Relaxed point defects in MgTiO3 (R-3)

Each is one defect in a periodic cell, named by the atoms that it adds and removes. Nearby atoms may have rearranged, and its site needn't be the most stable one. Unless it was free, the lattice is the bulk crystal's, which may come from another functional.

Bi in place of one Ti atom (BiMg38O114Ti37, charge -1), loosely relaxed in r2SCAN:
190
Lattice="-12.6344 1.4589 4.6264 -7.5806 -10.2122 -4.6264 5.0537 -11.6711 4.6264" pbc="T T T"
O -6.75 -11.835 -3.517
O -9.405 -10.123 -3.517
O -6.595 -8.679 -3.517
Mg -7.583 -10.212 -2.558
Mg -7.578 -13.135 -2.018
Mg -10.117 -8.755 -2.018
Mg -5.054 -8.746 -2.019
O -5.722 -13.265 -1.154
O -8.523 -11.545 -1.17
O -5.959 -10.359 -1.172
O -11.158 -10.297 -1.154
O -8.268 -8.733 -1.17
O -5.87 -7.075 -1.154
O -5.894 -15.91 -1.118
O -8.559 -14.673 -1.105
O -3.498 -14.718 -1.134
O -10.849 -13.251 -1.095
O -13.528 -11.497 -1.134
O -3.319 -11.521 -1.095
O -13.363 -8.826 -1.118
O -3.232 -8.827 -1.105
O -10.958 -7.137 -1.105
O -8.582 -5.866 -1.095
O -3.494 -5.9 -1.118
O -5.723 -4.421 -1.134
Ti -2.521 -16.074 -0.308
Ti -7.566 -16.044 -0.3
Ti -15.191 -11.666 -0.308
Ti -5.046 -11.734 -0.323
Ti -10.172 -11.649 -0.324
Ti -12.643 -7.311 -0.299
Ti -7.534 -7.253 -0.323
Ti -2.542 -7.281 -0.299
Ti -5.038 -2.897 -0.308
Ti -2.527 -18.978 0.31
Ti -10.104 -14.573 0.316
Ti -5.017 -14.61 0.311
Ti -17.703 -10.209 0.31
Ti -12.675 -10.236 0.31
Ti -2.546 -10.214 0.316
Ti -10.1 -5.849 0.316
Ti -5.058 -5.791 0.31
Ti -2.52 -1.45 0.31
Bi -7.582 -10.212 0.568
O -6.599 -20.344 1.106
O -4.216 -19.126 1.102
O -6.881 -17.446 1.126
O -1.822 -17.444 1.112
O -9.117 -15.964 1.119
O -4.049 -15.998 1.109
O -11.786 -14.778 1.134
O -6.706 -14.818 1.125
O -1.662 -14.781 1.12
O -14.501 -13.056 1.12
O -4.195 -13.146 1.07
O -9.403 -13.043 1.116
O -6.362 -11.95 1.13
O -11.818 -11.68 1.069
O -16.727 -11.586 1.112
O -1.528 -11.569 1.134
O -14.361 -10.38 1.108
O -9.698 -10.401 1.131
O -4.221 -10.373 1.117
O -16.987 -8.672 1.102
O -12.01 -8.669 1.125
O -1.836 -8.664 1.119
O -6.691 -8.286 1.131
O -14.199 -7.204 1.127
O -9.126 -7.22 1.116
O -4.034 -7.15 1.125
O -16.849 -5.999 1.106
O -11.798 -6.008 1.119
O -1.67 -5.987 1.127
O -6.737 -5.811 1.068
O -9.436 -4.289 1.134
O -4.34 -4.259 1.108
O 0.698 -4.294 1.106
O -6.587 -2.8 1.12
O -1.547 -2.839 1.102
O -4.201 -1.607 1.111
Mg -10.104 -17.504 2.023
Mg -5.047 -17.51 2.037
Mg 0.015 -17.497 2.016
Mg -12.684 -13.18 2.031
Mg -7.568 -13.224 2.036
Mg -17.692 -13.15 2.017
Mg -2.463 -13.145 2.031
Mg -15.172 -8.76 2.037
Mg -10.2 -8.719 2.036
Mg -4.983 -8.693 2.035
Mg -0.008 -8.749 2.023
Mg -12.638 -4.383 2.023
Mg -2.531 -4.366 2.037
Mg -7.604 -4.312 2.031
Mg -5.073 0.01 2.016
Mg -10.124 -20.421 2.602
Mg -12.633 -16.065 2.614
Mg -7.58 -16.079 2.613
Mg -2.519 -16.048 2.61
Mg -15.169 -11.68 2.61
Mg -10.172 -11.683 2.601
Mg -5.016 -11.718 2.6
Mg 0.011 -11.659 2.615
Mg -12.666 -7.282 2.613
Mg -2.504 -7.275 2.613
Mg 2.528 -7.308 2.602
Mg -7.563 -7.236 2.601
Mg -15.154 -2.908 2.602
Mg -10.127 -2.912 2.615
Mg -5.062 -2.909 2.61
O -10.958 -18.797 3.508
O -13.624 -17.603 3.509
O -8.575 -17.599 3.521
O -15.855 -16.147 3.506
O -10.805 -16.129 3.515
O -5.763 -16.131 3.524
O -13.472 -14.443 3.517
O -8.415 -14.437 3.518
O -3.359 -14.425 3.53
O 1.693 -14.408 3.506
O -11.1 -13.225 3.511
O -0.975 -13.196 3.517
O -13.343 -11.764 3.53
O -3.216 -11.751 3.512
O -8.269 -11.741 3.458
O 1.838 -11.748 3.509
O -5.916 -10.041 3.458
O -0.849 -10.044 3.515
O -8.565 -8.854 3.458
O -13.62 -8.829 3.524
O -3.509 -8.82 3.518
O 1.538 -8.843 3.508
O -10.827 -7.379 3.518
O -0.691 -7.378 3.521
O -13.485 -5.66 3.521
O -8.434 -5.66 3.512
O -3.368 -5.675 3.524
O -11.097 -4.464 3.515
O -6.047 -4.448 3.53
O -13.33 -2.997 3.508
O -8.303 -2.997 3.517
O -10.963 -1.286 3.509
O -8.587 -0.081 3.506
O -6.024 -13.236 3.552
O -10.981 -10.051 3.553
O -5.745 -7.35 3.552
Ti -12.636 -18.973 4.319
Ti -10.106 -14.593 4.32
Ti -5.043 -14.612 4.335
Ti -12.663 -10.212 4.335
Ti -7.583 -10.212 4.295
Ti -2.528 -10.206 4.32
Ti 2.53 -10.208 4.319
Ti -10.116 -5.837 4.32
Ti -5.043 -5.813 4.335
Ti -12.644 -1.456 4.319
Ti -10.11 -17.508 4.935
Ti -12.628 -13.134 4.935
Ti -7.567 -13.136 4.928
Ti -2.531 -13.12 4.935
Ti -10.123 -8.764 4.929
Ti -0.002 -8.753 4.935
Ti -5.059 -8.736 4.928
Ti -12.638 -4.376 4.935
Ti -7.591 -4.383 4.935
O -9.408 -15.964 5.737
O -11.633 -14.504 5.737
O -9.259 -13.286 5.726
O -6.884 -11.585 5.723
O -1.841 -11.574 5.737
O -9.122 -10.131 5.723
O -4.083 -10.126 5.726
O -6.744 -8.92 5.723
O -1.69 -8.916 5.737
O -9.408 -7.224 5.726
O -11.652 -5.756 5.737
O -9.276 -4.558 5.737
O -6.606 -14.501 5.759
O -4.206 -13.296 5.75
O -11.943 -11.595 5.75
O -11.786 -8.914 5.759
O -4.358 -7.221 5.759
O -6.601 -5.745 5.75
Mg -10.107 -11.669 6.644
Mg -5.061 -11.669 6.644
Mg -7.583 -7.299 6.645
Mg -7.583 -10.212 7.221
O -8.565 -11.752 8.13
O -5.759 -10.293 8.13
O -8.425 -8.592 8.13

Bi in place of one Ti atom (BiMg38O114Ti37, atomic moments summing to 0.9 μB), loosely relaxed in r2SCAN:
190
Lattice="-12.6344 1.4589 4.6264 -7.5806 -10.2122 -4.6264 5.0537 -11.6711 4.6264" pbc="T T T"
O -6.744 -11.838 -3.52
O -9.41 -10.125 -3.52
O -6.593 -8.673 -3.52
Mg -7.582 -10.213 -2.609
Mg -7.578 -13.137 -2.025
Mg -10.116 -8.753 -2.024
Mg -5.051 -8.747 -2.025
O -8.507 -11.536 -1.158
O -5.975 -10.35 -1.157
O -8.266 -8.751 -1.155
O -5.893 -15.898 -1.117
O -8.563 -14.676 -1.109
O -3.503 -14.703 -1.135
O -10.848 -13.243 -1.119
O -5.728 -13.248 -1.147
O -13.511 -11.5 -1.135
O -3.326 -11.525 -1.119
O -11.138 -10.3 -1.147
O -13.35 -8.832 -1.118
O -3.227 -8.83 -1.109
O -10.957 -7.132 -1.108
O -5.88 -7.089 -1.147
O -8.575 -5.868 -1.12
O -3.503 -5.907 -1.118
O -5.733 -4.433 -1.135
Ti -7.573 -16.05 -0.304
Ti -2.519 -16.063 -0.32
Ti -15.181 -11.672 -0.32
Ti -10.202 -11.687 -0.329
Ti -4.996 -11.744 -0.329
Ti -12.643 -7.301 -0.304
Ti -2.531 -7.285 -0.304
Ti -7.549 -7.203 -0.33
Ti -5.047 -2.901 -0.32
Ti -2.526 -18.971 0.303
Ti -10.099 -14.595 0.313
Ti -5.038 -14.62 0.299
Ti -17.695 -10.212 0.303
Ti -12.672 -10.212 0.299
Ti -2.528 -10.201 0.313
Ti -10.119 -5.841 0.313
Ti -5.037 -5.804 0.299
Ti -2.525 -1.454 0.303
Bi -7.582 -10.219 0.46
O -6.597 -20.343 1.108
O -4.211 -19.129 1.105
O -6.882 -17.439 1.118
O -1.824 -17.432 1.104
O -9.117 -15.968 1.119
O -4.057 -15.984 1.105
O -11.784 -14.769 1.121
O -6.715 -14.8 1.12
O -1.673 -14.764 1.105
O -14.48 -13.054 1.106
O -4.262 -13.102 1.07
O -9.412 -13.045 1.101
O -6.433 -11.872 1.149
O -16.714 -11.589 1.104
O -11.745 -11.642 1.07
O -1.536 -11.573 1.121
O -14.344 -10.38 1.105
O -9.594 -10.377 1.149
O -4.215 -10.381 1.101
O -16.99 -8.673 1.105
O -11.989 -8.669 1.119
O -1.831 -8.664 1.119
O -6.721 -8.388 1.148
O -14.191 -7.205 1.118
O -9.12 -7.213 1.101
O -4.043 -7.167 1.12
O -16.848 -6 1.108
O -11.799 -6.005 1.119
O -1.674 -5.993 1.118
O -6.739 -5.892 1.07
O -9.427 -4.295 1.121
O -4.346 -4.273 1.105
O 0.698 -4.294 1.108
O -6.594 -2.818 1.106
O -1.546 -2.835 1.105
O -4.209 -1.616 1.104
Mg -10.107 -17.511 2.023
Mg -5.052 -17.509 2.023
Mg 0.008 -17.497 2.007
Mg -12.659 -13.161 2.02
Mg -7.589 -13.215 2.046
Mg -17.687 -13.143 2.007
Mg -2.49 -13.134 2.02
Mg -15.167 -8.755 2.023
Mg -10.181 -8.705 2.047
Mg -4.978 -8.716 2.046
Mg 0.001 -8.749 2.023
Mg -12.641 -4.376 2.023
Mg -2.528 -4.373 2.023
Mg -7.598 -4.341 2.02
Mg -5.068 0.004 2.008
Mg -10.12 -20.424 2.6
Mg -12.632 -16.06 2.607
Mg -7.58 -16.075 2.611
Mg -2.516 -16.032 2.591
Mg -15.156 -11.69 2.591
Mg -10.148 -11.677 2.614
Mg -5.032 -11.702 2.614
Mg 0.008 -11.662 2.607
Mg -12.661 -7.283 2.611
Mg -7.568 -7.258 2.614
Mg -2.506 -7.279 2.611
Mg 2.53 -7.304 2.6
Mg -15.157 -2.909 2.6
Mg -10.122 -2.914 2.607
Mg -5.075 -2.915 2.591
O -10.955 -18.8 3.51
O -13.622 -17.599 3.506
O -8.573 -17.599 3.515
O -15.855 -16.14 3.502
O -10.805 -16.131 3.512
O -5.76 -16.136 3.519
O -13.472 -14.434 3.506
O -8.421 -14.44 3.516
O -3.367 -14.42 3.513
O 1.688 -14.413 3.503
O -11.097 -13.222 3.506
O -6.031 -13.235 3.54
O -0.981 -13.202 3.506
O -13.334 -11.759 3.513
O -3.218 -11.751 3.506
O -8.272 -11.746 3.473
O 1.834 -11.749 3.506
O -10.976 -10.045 3.54
O -5.91 -10.042 3.473
O -0.845 -10.044 3.512
O -13.623 -8.829 3.519
O -8.566 -8.849 3.473
O -3.502 -8.825 3.516
O 1.541 -8.84 3.509
O -10.824 -7.372 3.516
O -5.74 -7.357 3.54
O -0.69 -7.377 3.515
O -13.484 -5.661 3.515
O -8.432 -5.664 3.506
O -3.364 -5.672 3.519
O -11.096 -4.462 3.512
O -6.046 -4.458 3.512
O -13.332 -2.997 3.51
O -8.294 -3 3.506
O -10.959 -1.289 3.506
O -8.58 -0.084 3.502
Ti -12.637 -18.971 4.314
Ti -10.11 -14.593 4.318
Ti -5.046 -14.606 4.327
Ti -12.655 -10.212 4.327
Ti -7.582 -10.213 4.301
Ti -2.524 -10.21 4.318
Ti 2.53 -10.21 4.314
Ti -10.113 -5.833 4.318
Ti -5.046 -5.819 4.327
Ti -12.641 -1.456 4.313
Ti -10.113 -17.506 4.934
Ti -12.63 -13.129 4.927
Ti -7.573 -13.135 4.931
Ti -2.532 -13.125 4.928
Ti -10.118 -8.759 4.931
Ti 0 -8.757 4.934
Ti -5.056 -8.743 4.931
Ti -12.634 -4.374 4.934
Ti -7.585 -4.382 4.928
O -9.412 -15.965 5.737
O -11.641 -14.501 5.733
O -9.262 -13.29 5.728
O -4.208 -13.298 5.74
O -11.942 -11.592 5.74
O -6.885 -11.587 5.725
O -1.839 -11.583 5.733
O -9.122 -10.129 5.725
O -4.077 -10.128 5.728
O -6.74 -8.921 5.724
O -1.685 -8.921 5.737
O -9.407 -7.219 5.727
O -11.649 -5.751 5.738
O -6.597 -5.747 5.74
O -9.267 -4.553 5.733
O -6.603 -14.503 5.75
O -11.788 -8.915 5.75
O -4.356 -7.219 5.75
Mg -10.107 -11.668 6.641
Mg -5.059 -11.671 6.641
Mg -7.581 -7.298 6.641
Mg -7.582 -10.212 7.222
O -8.566 -11.753 8.131
O -5.756 -10.294 8.131
O -8.424 -8.59 8.131

P in place of one O atom (Mg16O47PTi16, charge -1), loosely relaxed in r2SCAN:
80
Lattice="-5.0537 -8.7533 0 -10.1075 0 0 -5.0537 -2.9178 -9.2528" pbc="T T T"
Ti -10.081 -8.791 -8.956
Ti -15.147 -8.722 -8.988
Ti -7.554 -4.382 -8.961
Ti -12.61 -4.394 -8.934
O -14.118 -10.068 -8.167
O -16.805 -8.949 -8.157
O -9.28 -7.268 -8.218
O -11.638 -5.838 -8.242
O -9.234 -4.561 -8.224
O -11.899 -2.818 -8.201
O -6.874 -2.827 -8.153
O -9.11 -10.16 -8.134
O -11.763 -8.898 -8.144
O -14.465 -7.203 -8.145
O -6.572 -5.753 -8.138
O -14.294 -4.543 -8.121
Mg -9.981 -2.825 -7.354
Mg -7.47 -7.357 -7.235
Mg -12.655 -7.273 -7.202
Mg -5.069 -2.923 -7.199
Mg -9.914 -6.168 -6.76
Mg -12.592 -10.158 -6.654
Mg -17.693 -10.285 -6.625
Mg -15.2 -5.831 -6.617
P -10.973 -4.352 -5.855
O -8.436 -8.59 -5.772
O -11.117 -7.444 -5.763
O -8.195 -5.936 -5.768
O -8.483 -2.931 -5.771
O -10.828 -10.275 -5.727
O -15.881 -10.244 -5.746
O -13.483 -8.593 -5.748
O -16.139 -7.383 -5.728
O -13.442 -5.98 -5.68
O -5.918 -4.208 -5.712
O -13.735 -2.964 -5.688
Ti -15.141 -8.791 -4.918
Ti -10.095 -8.754 -4.923
Ti -7.642 -4.321 -4.949
Ti -12.85 -4.416 -4.805
Ti -12.664 -7.308 -4.297
Ti -7.547 -7.271 -4.328
Ti -5.111 -2.886 -4.3
Ti -10.214 -2.929 -4.237
O -11.653 -8.666 -3.496
O -6.616 -8.667 -3.5
O -14.333 -7.445 -3.479
O -9.27 -7.435 -3.544
O -6.892 -5.756 -3.491
O -9.117 -4.271 -3.47
O -6.796 -3.06 -3.507
O -9.399 -1.302 -3.519
O -4.378 -1.349 -3.495
O -12.043 -5.796 -3.411
O -4.191 -4.234 -3.383
O -11.866 -3.078 -3.416
Mg -10.131 -5.826 -2.657
Mg -5.08 -5.846 -2.586
Mg -7.604 -1.44 -2.615
Mg -2.557 -1.434 -2.596
Mg -15.152 -8.749 -2.036
Mg -10.109 -8.733 -2.045
Mg -12.652 -4.376 -1.962
Mg -7.576 -4.364 -2.035
O -13.325 -8.848 -1.108
O -8.28 -8.811 -1.119
O -10.929 -7.122 -1.132
O -5.879 -7.139 -1.107
O -13.618 -5.943 -1.103
O -8.555 -5.908 -1.133
O -5.75 -4.474 -1.112
O -10.796 -4.445 -1.104
O -8.421 -2.739 -1.11
O -3.346 -2.735 -1.129
O -11.073 -1.529 -1.109
O -6.027 -1.535 -1.14
Ti -5.05 -2.908 -0.36
Ti -12.608 -7.313 -0.32
Ti -7.574 -7.279 -0.319
Ti -10.089 -2.896 -0.297

P in place of one O atom (Mg16O47PTi16, charge +1), loosely relaxed in r2SCAN:
80
Lattice="-5.0537 -8.7533 0 -10.1075 0 0 -5.0537 -2.9178 -9.2528" pbc="T T T"
Ti -10.08 -8.806 -8.963
Ti -7.534 -4.383 -8.95
Ti -15.135 -8.752 -8.947
Ti -12.582 -4.389 -8.903
O -9.25 -7.292 -8.248
O -14.454 -7.212 -8.15
O -6.551 -5.754 -8.157
O -9.219 -4.585 -8.18
O -6.856 -2.825 -8.16
O -9.094 -10.164 -8.127
O -14.128 -10.104 -8.141
O -16.804 -8.969 -8.123
O -11.758 -8.901 -8.146
O -11.585 -5.805 -8.146
O -14.278 -4.556 -8.141
O -11.868 -2.902 -8.053
Mg -7.457 -7.335 -7.261
Mg -12.644 -7.282 -7.228
Mg -9.965 -2.916 -7.24
Mg -5.04 -2.932 -7.234
Mg -9.931 -6.18 -6.85
Mg -12.584 -10.155 -6.655
Mg -15.145 -5.814 -6.68
Mg -17.692 -10.235 -6.63
O -13.48 -8.563 -5.754
O -11.109 -7.468 -5.754
O -16.117 -7.334 -5.757
O -8.172 -5.962 -5.806
O -8.464 -2.915 -5.764
O -10.801 -10.313 -5.711
O -15.898 -10.229 -5.683
O -8.428 -8.581 -5.744
O -13.353 -5.92 -5.733
O -5.893 -4.211 -5.748
O -13.66 -2.987 -5.71
P -10.623 -4.587 -5.336
Ti -7.588 -4.337 -5.023
Ti -10.083 -8.761 -4.907
Ti -15.122 -8.612 -4.916
Ti -12.89 -4.394 -4.783
Ti -12.601 -7.31 -4.305
Ti -7.603 -7.261 -4.328
Ti -5.155 -2.862 -4.306
Ti -10.351 -2.605 -4.247
O -9.597 -4.463 -3.953
O -11.65 -8.669 -3.482
O -6.605 -8.632 -3.517
O -9.283 -7.459 -3.521
O -14.341 -7.434 -3.526
O -6.991 -5.698 -3.491
O -6.845 -3.117 -3.517
O -4.411 -1.376 -3.477
O -9.346 -1.277 -3.461
O -12.067 -5.808 -3.376
O -4.174 -4.273 -3.439
O -11.936 -2.996 -3.421
Mg -10.178 -5.89 -2.565
Mg -5.096 -5.854 -2.602
Mg -7.575 -1.456 -2.57
Mg -2.585 -1.375 -2.563
Mg -10.125 -8.75 -1.994
Mg -15.126 -8.74 -1.991
Mg -12.651 -4.368 -1.94
Mg -7.484 -4.396 -1.929
O -13.294 -8.862 -1.056
O -8.287 -8.814 -1.108
O -10.926 -7.149 -1.082
O -5.889 -7.128 -1.119
O -13.602 -5.983 -1.114
O -8.565 -5.91 -1.137
O -10.786 -4.461 -1.126
O -5.695 -4.477 -1.111
O -8.411 -2.796 -1.145
O -3.344 -2.722 -1.124
O -6.033 -1.56 -1.12
O -11.065 -1.531 -1.117
Ti -12.614 -7.305 -0.281
Ti -7.579 -7.292 -0.308
Ti -10.079 -2.913 -0.326
Ti -5.013 -2.907 -0.345

P in place of one O atom (Mg16O47PTi16, charge +3), loosely relaxed in r2SCAN:
80
Lattice="-5.0537 -8.7533 0 -10.1075 0 0 -5.0537 -2.9178 -9.2528" pbc="T T T"
Ti -10.124 -8.783 -8.953
Ti -15.163 -8.725 -8.892
Ti -12.699 -4.425 -8.901
Ti -7.516 -4.423 -8.922
Mg -10.119 -2.957 -8.82
O -9.392 -7.249 -8.18
O -9.208 -4.65 -8.178
O -14.163 -10.112 -8.133
O -9.141 -10.139 -8.143
O -16.848 -8.943 -8.123
O -11.797 -8.933 -8.141
O -14.452 -7.206 -8.102
O -6.572 -5.797 -8.111
O -11.634 -5.736 -8.095
O -14.359 -4.56 -8.102
O -6.905 -2.86 -8.109
O -12.031 -2.849 -8.146
Mg -12.626 -7.296 -7.236
Mg -7.567 -7.326 -7.245
Mg -5.074 -2.922 -7.239
Mg -10.056 -5.938 -6.765
Mg -17.714 -10.215 -6.682
Mg -12.675 -10.228 -6.67
Mg -15.158 -5.846 -6.604
P -10.224 -3.076 -6.224
O -8.417 -8.59 -5.751
O -11.091 -7.356 -5.761
O -8.31 -5.903 -5.751
O -15.864 -10.38 -5.674
O -10.836 -10.312 -5.74
O -13.482 -8.59 -5.737
O -16.145 -7.414 -5.697
O -13.291 -5.877 -5.71
O -5.949 -4.214 -5.703
O -13.611 -3.004 -5.733
O -8.689 -2.944 -5.584
Ti -10.118 -8.737 -4.984
Ti -15.083 -8.7 -4.845
Ti -7.56 -4.514 -4.832
Ti -12.837 -4.339 -4.751
Ti -7.578 -7.391 -4.322
Ti -12.595 -7.263 -4.33
Ti -5.172 -2.851 -4.334
Ti -10.083 -2.922 -3.888
O -11.643 -8.665 -3.545
O -6.616 -8.704 -3.467
O -9.276 -7.484 -3.546
O -14.315 -7.433 -3.545
O -6.893 -5.779 -3.531
O -11.905 -5.742 -3.499
O -4.133 -4.302 -3.524
O -6.781 -3.06 -3.47
O -4.371 -1.38 -3.541
O -9.115 -4.385 -3.398
O -11.857 -3.123 -3.437
O -9.375 -1.285 -3.407
Mg -5.08 -5.858 -2.587
Mg -2.585 -1.475 -2.562
Mg -10.101 -5.916 -2.537
Mg -7.554 -1.406 -2.536
Mg -10.106 -8.765 -2.193
Mg -15.175 -8.768 -1.951
Mg -12.613 -4.413 -1.923
Mg -7.597 -4.388 -1.947
O -13.349 -8.849 -1.099
O -5.914 -7.143 -1.12
O -13.634 -5.949 -1.134
O -8.571 -5.937 -1.093
O -10.786 -4.496 -1.072
O -5.762 -4.475 -1.126
O -3.365 -2.785 -1.14
O -8.421 -2.746 -1.076
O -11.114 -1.578 -1.096
O -8.421 -8.846 -1.003
O -10.896 -7.28 -1
O -5.96 -1.435 -1.006
Ti -12.685 -7.315 -0.306
Ti -7.577 -7.277 -0.295
Ti -5.019 -2.966 -0.341
Ti -10.11 -2.941 -0.256

P in place of one O atom (Mg16O47PTi16, charge +2, atomic moments summing to 0.7 μB), loosely relaxed in r2SCAN:
80
Lattice="-5.0537 -8.7533 0 -10.1075 0 0 -5.0537 -2.9178 -9.2528" pbc="T T T"
Ti -10.09 -8.799 -8.977
Ti -15.138 -8.745 -8.921
Ti -12.588 -4.393 -8.899
Ti -7.546 -4.386 -8.946
O -9.254 -7.288 -8.261
O -9.095 -10.153 -8.151
O -6.555 -5.746 -8.155
O -14.128 -10.1 -8.122
O -16.809 -8.969 -8.119
O -11.75 -8.913 -8.144
O -14.455 -7.206 -8.135
O -11.58 -5.803 -8.142
O -9.236 -4.592 -8.149
O -14.286 -4.548 -8.144
O -6.883 -2.831 -8.136
O -11.879 -2.908 -8.044
Mg -12.639 -7.29 -7.251
Mg -7.461 -7.327 -7.281
Mg -9.997 -2.913 -7.301
Mg -5.049 -2.914 -7.259
Mg -9.94 -6.17 -6.865
Mg -17.694 -10.213 -6.656
Mg -15.128 -5.805 -6.685
Mg -12.63 -10.189 -6.637
O -11.118 -7.488 -5.78
O -16.116 -7.332 -5.765
O -8.169 -5.957 -5.808
O -5.908 -4.201 -5.756
O -15.895 -10.262 -5.693
O -10.839 -10.314 -5.697
O -13.484 -8.556 -5.738
O -8.428 -8.572 -5.747
O -13.31 -5.873 -5.744
O -8.614 -2.976 -5.725
O -13.682 -2.938 -5.734
P -10.599 -4.817 -5.079
Ti -7.569 -4.37 -5.01
Ti -10.082 -8.755 -4.914
Ti -15.15 -8.603 -4.909
Ti -12.91 -4.308 -4.808
Ti -12.607 -7.33 -4.344
Ti -7.61 -7.268 -4.334
Ti -5.183 -2.836 -4.311
Ti -10.285 -2.609 -4.281
O -9.545 -4.475 -3.831
O -11.658 -8.653 -3.485
O -6.593 -8.623 -3.526
O -9.282 -7.462 -3.527
O -14.322 -7.418 -3.543
O -11.905 -5.753 -3.503
O -6.989 -5.689 -3.511
O -4.155 -4.278 -3.48
O -6.861 -3.104 -3.524
O -11.907 -2.984 -3.467
O -4.414 -1.374 -3.482
O -9.362 -1.281 -3.448
Mg -5.092 -5.844 -2.61
Mg -7.58 -1.446 -2.552
Mg -2.572 -1.376 -2.568
Mg -10.126 -5.926 -2.479
Mg -10.122 -8.765 -1.986
Mg -15.127 -8.738 -1.972
Mg -12.622 -4.352 -1.952
Mg -7.499 -4.391 -1.928
O -13.578 -5.978 -1.162
O -13.295 -8.86 -1.06
O -8.285 -8.816 -1.104
O -10.916 -7.161 -1.069
O -5.89 -7.124 -1.125
O -8.555 -5.907 -1.115
O -10.787 -4.468 -1.106
O -5.696 -4.476 -1.131
O -8.414 -2.79 -1.137
O -3.347 -2.718 -1.131
O -6.037 -1.561 -1.12
O -11.075 -1.528 -1.115
Ti -5.018 -2.914 -0.356
Ti -12.62 -7.298 -0.297
Ti -7.575 -7.295 -0.299
Ti -10.085 -2.906 -0.322
